Relaxed crystal structures

Ge2TeSe (P63mc), relaxed in r2SCAN+D4:
{"group": "P6_3mc", "cell": {"a": 3.891, "c": 16.056}, "sites": [["Se", "2b", "1/3", "2/3", 0], ["Ge", "2b", "2/3", "1/3", 0.0796], ["Ge", "2a", 0, 0, 0.1989], ["Te", "2b", "1/3", "2/3", 0.2936]]}

Ge3TeSe2 (R3m), relaxed in r2SCAN+D4:
{"group": "R3m", "cell": {"a": 3.847, "c": 71.819}, "sites": [["Se", "3a", 0, 0, 0.3333], ["Ge", "3a", 0, 0, 0.6848], ["Ge", "3a", 0, 0, 0.0453], ["Se", "3a", 0, 0, 0.3968], ["Se", "3a", 0, 0, 0.774], ["Ge", "3a", 0, 0, 0.4586], ["Ge", "3a", 0, 0, 0.1519], ["Te", "3a", 0, 0, 0.84], ["Se", "3a", 0, 0, 0.5538], ["Ge", "3a", 0, 0, 0.2384], ["Ge", "3a", 0, 0, 0.9317], ["Te", "3a", 0, 0, 0.6197]]}
